Relaxed structures: YRh3Sn2

In YRh3Sn2, one Sn atom in 12 was replaced by Zn, Sb or Bi. All runs used one cell of 36 atoms, in which the atoms and the lattice relaxed.

YRh3Sn2 (started in P6mm), relaxed in HSE06:
{"group": "P31m", "cell": {"a": 5.675, "c": 4.191}, "sites": [["Rh", "3c", 0, 0.5001, 0.1983], ["Sn", "2b", "1/3", "2/3", 0.694], ["Y", "1a", 0, 0, 0.0134]]}

Zn substituting for Sn in YRh3Sn2 (P6mm), 1 in 12, relaxed in r2SCAN:
{"group": "R3", "cell": {"a": 9.821, "c": 25.165}, "sites": [["Rh", "9b", 0.0004, 0.1643, 0.1334], ["Rh", "9b", 0.0006, 0.1674, 0.4671], ["Rh", "9b", 0.001, 0.1678, 0.9662], ["Rh", "9b", 0.1632, 0.0001, 0.2994], ["Rh", "9b", 0.1663, 0.4991, 0.2998], ["Rh", "9b", 0.1665, 0.4991, 0.4666], ["Sn", "3a", 0, 0, 0.05], ["Sn", "3a", 0, 0, 0.3847], ["Sn", "3a", 0, 0, 0.5508], ["Sn", "3a", 0, 0, 0.7173], ["Sn", "3a", 0, 0, 0.8837], ["Sn", "9b", 0.0019, 0.3337, 0.0506], ["Sn", "9b", 0.007, 0.3402, 0.884], ["Y", "9b", 0.0006, 0.6684, 0.3323], ["Y", "9b", 0.0045, 0.6669, 0.8342], ["Zn", "3a", 0, 0, 0.2168]]}

Zn substituting for Sn in YRh3Sn2 (P6mm), 1 in 12, relaxed in PBEsol:
{"group": "R3", "cell": {"a": 9.74, "c": 25.129}, "sites": [["Rh", "9b", 0.0001, 0.1632, 0.7008], ["Rh", "9b", 0.0004, 0.1675, 0.367], ["Rh", "9b", 0.0007, 0.1675, 0.2002], ["Rh", "9b", 0.1642, 0.0004, 0.8668], ["Rh", "9b", 0.1665, 0.499, 0.7007], ["Rh", "9b", 0.1665, 0.4993, 0.1997], ["Sn", "3a", 0, 0, 0.1165], ["Sn", "3a", 0, 0, 0.2828], ["Sn", "3a", 0, 0, 0.4494], ["Sn", "3a", 0, 0, 0.6155], ["Sn", "3a", 0, 0, 0.9502], ["Sn", "9b", 0.0001, 0.3266, 0.7829], ["Sn", "9b", 0.0004, 0.3352, 0.2829], ["Y", "9b", 0.0002, 0.6711, 0.8315], ["Y", "9b", 0.0016, 0.6672, 0.3336], ["Zn", "3a", 0, 0, 0.7834]]}

Zn substituting for Sn in YRh3Sn2 (P6mm), 1 in 12, relaxed in HSE06:
{"group": "R3", "cell": {"a": 9.816, "c": 25.017}, "sites": [["Rh", "9b", 0.0004, 0.1648, 0.1335], ["Rh", "9b", 0.0006, 0.1675, 0.9666], ["Rh", "9b", 0.0007, 0.1673, 0.4674], ["Rh", "9b", 0.164, 0.0001, 0.3001], ["Rh", "9b", 0.1662, 0.4994, 0.3002], ["Rh", "9b", 0.1667, 0.4992, 0.467], ["Sn", "3a", 0, 0, 0.0504], ["Sn", "3a", 0, 0, 0.385], ["Sn", "3a", 0, 0, 0.5512], ["Sn", "3a", 0, 0, 0.7177], ["Sn", "3a", 0, 0, 0.8841], ["Sn", "9b", 0.0016, 0.3338, 0.051], ["Sn", "9b", 0.0066, 0.3399, 0.8843], ["Y", "9b", 0.0004, 0.6686, 0.3304], ["Y", "9b", 0.0044, 0.6668, 0.8322], ["Zn", "3a", 0, 0, 0.2172]]}

Sb substituting for Sn in YRh3Sn2 (P6mm), 1 in 12, relaxed in r2SCAN:
{"group": "R3", "cell": {"a": 9.844, "c": 25.266}, "sites": [["Rh", "9b", 0.0005, 0.167, 0.0333], ["Rh", "9b", 0.0005, 0.1665, 0.3683], ["Rh", "9b", 0.0008, 0.1667, 0.2005], ["Rh", "9b", 0.1665, 0.0004, 0.6999], ["Rh", "9b", 0.1665, 0.4998, 0.1991], ["Rh", "9b", 0.1666, 0.4997, 0.5338], ["Sb", "3a", 0, 0, 0.4498], ["Sn", "3a", 0, 0, 0.116], ["Sn", "3a", 0, 0, 0.2834], ["Sn", "3a", 0, 0, 0.6155], ["Sn", "3a", 0, 0, 0.7829], ["Sn", "3a", 0, 0, 0.9494], ["Sn", "9b", 0, 0.338, 0.4495], ["Sn", "9b", 0.0002, 0.3346, 0.9496], ["Y", "9b", 0, 0.666, 0.4996], ["Y", "9b", 0.0008, 0.6671, 0.6661]]}

Sb substituting for Sn in YRh3Sn2 (P6mm), 1 in 12, relaxed in PBEsol:
{"group": "R3", "cell": {"a": 9.763, "c": 25.226}, "sites": [["Rh", "9b", 0.0004, 0.1665, 0.3684], ["Rh", "9b", 0.0005, 0.167, 0.0334], ["Rh", "9b", 0.0008, 0.1668, 0.2006], ["Rh", "9b", 0.1665, 0.0004, 0.7001], ["Rh", "9b", 0.1665, 0.4998, 0.1993], ["Rh", "9b", 0.1666, 0.4996, 0.5339], ["Sb", "3a", 0, 0, 0.45], ["Sn", "3a", 0, 0, 0.1162], ["Sn", "3a", 0, 0, 0.2836], ["Sn", "3a", 0, 0, 0.6157], ["Sn", "3a", 0, 0, 0.7831], ["Sn", "3a", 0, 0, 0.9497], ["Sn", "9b", 0, 0.3377, 0.4497], ["Sn", "9b", 0.0002, 0.3346, 0.9498], ["Y", "9b", 0.0007, 0.6673, 0.8321], ["Y", "9b", 0.0007, 0.6671, 0.6652]]}

Sb substituting for Sn in YRh3Sn2 (P6mm), 1 in 12, relaxed in HSE06:
{"group": "R3", "cell": {"a": 9.834, "c": 25.108}, "sites": [["Rh", "9b", 0.0001, 0.1667, 0.4681], ["Rh", "9b", 0.0003, 0.1671, 0.1332], ["Rh", "9b", 0.0005, 0.1665, 0.3004], ["Rh", "9b", 0.1663, 0.0005, 0.632], ["Rh", "9b", 0.1667, 0.4996, 0.6338], ["Rh", "9b", 0.1668, 0.0009, 0.8], ["Sb", "3a", 0, 0, 0.5505], ["Sn", "3a", 0, 0, 0.0509], ["Sn", "3a", 0, 0, 0.2174], ["Sn", "3a", 0, 0, 0.3848], ["Sn", "3a", 0, 0, 0.717], ["Sn", "3a", 0, 0, 0.8844], ["Sn", "9b", 0.0015, 0.3335, 0.3841], ["Sn", "9b", 0.0043, 0.3333, 0.8842], ["Y", "9b", 0.0003, 0.6661, 0.6653], ["Y", "9b", 0.0011, 0.6677, 0.8318]]}

Bi substituting for Sn in YRh3Sn2 (P6mm), 1 in 12, relaxed in r2SCAN:
{"group": "R3", "cell": {"a": 9.852, "c": 25.401}, "sites": [["Bi", "3a", 0, 0, 0.5507], ["Rh", "9b", 0.0001, 0.1665, 0.8001], ["Rh", "9b", 0.0002, 0.1665, 0.3], ["Rh", "9b", 0.1651, 0.4983, 0.1324], ["Rh", "9b", 0.1656, 0.4987, 0.301], ["Rh", "9b", 0.1666, 0.0003, 0.9667], ["Rh", "9b", 0.1667, 0.0003, 0.1333], ["Sn", "3a", 0, 0, 0.0507], ["Sn", "3a", 0, 0, 0.2174], ["Sn", "3a", 0, 0, 0.3839], ["Sn", "3a", 0, 0, 0.7177], ["Sn", "3a", 0, 0, 0.8841], ["Sn", "9b", 0.001, 0.3337, 0.7173], ["Sn", "9b", 0.0038, 0.3334, 0.8841], ["Y", "9b", 0.0017, 0.6683, 0.8316], ["Y", "9b", 0.0018, 0.6681, 0.9999]]}

Bi substituting for Sn in YRh3Sn2 (P6mm), 1 in 12, relaxed in PBEsol:
{"group": "R3", "cell": {"a": 9.77, "c": 25.368}, "sites": [["Bi", "3a", 0, 0, 0.884], ["Rh", "9b", 0, 0.1666, 0.1333], ["Rh", "9b", 0.0002, 0.1666, 0.6332], ["Rh", "9b", 0.1652, 0.4984, 0.4656], ["Rh", "9b", 0.1656, 0.4987, 0.6342], ["Rh", "9b", 0.1666, 0.0002, 0.4666], ["Rh", "9b", 0.1667, 0.0004, 0.2999], ["Sn", "3a", 0, 0, 0.0508], ["Sn", "3a", 0, 0, 0.2173], ["Sn", "3a", 0, 0, 0.3839], ["Sn", "3a", 0, 0, 0.5506], ["Sn", "3a", 0, 0, 0.7171], ["Sn", "9b", 0.001, 0.3338, 0.0505], ["Sn", "9b", 0.0036, 0.3334, 0.2173], ["Y", "9b", 0, 0.6651, 0.8323], ["Y", "9b", 0.0016, 0.668, 0.3338]]}

Bi substituting for Sn in YRh3Sn2 (P6mm), 1 in 12, relaxed in HSE06:
{"group": "R3", "cell": {"a": 9.841, "c": 25.234}, "sites": [["Bi", "3a", 0, 0, 0.1156], ["Rh", "9b", 0, 0.1681, 0.2004], ["Rh", "9b", 0.0001, 0.1666, 0.8662], ["Rh", "9b", 0.0002, 0.1667, 0.5331], ["Rh", "9b", 0.0003, 0.1677, 0.0322], ["Rh", "9b", 0.0004, 0.1667, 0.6996], ["Rh", "9b", 0.1665, 0.0002, 0.3664], ["Sn", "3a", 0, 0, 0.2824], ["Sn", "3a", 0, 0, 0.449], ["Sn", "3a", 0, 0, 0.6156], ["Sn", "3a", 0, 0, 0.7821], ["Sn", "3a", 0, 0, 0.9486], ["Sn", "9b", 0, 0.3368, 0.1155], ["Sn", "9b", 0.0006, 0.3333, 0.6157], ["Y", "9b", 0.0001, 0.6649, 0.1702], ["Y", "9b", 0.0002, 0.6651, 0.0017]]}
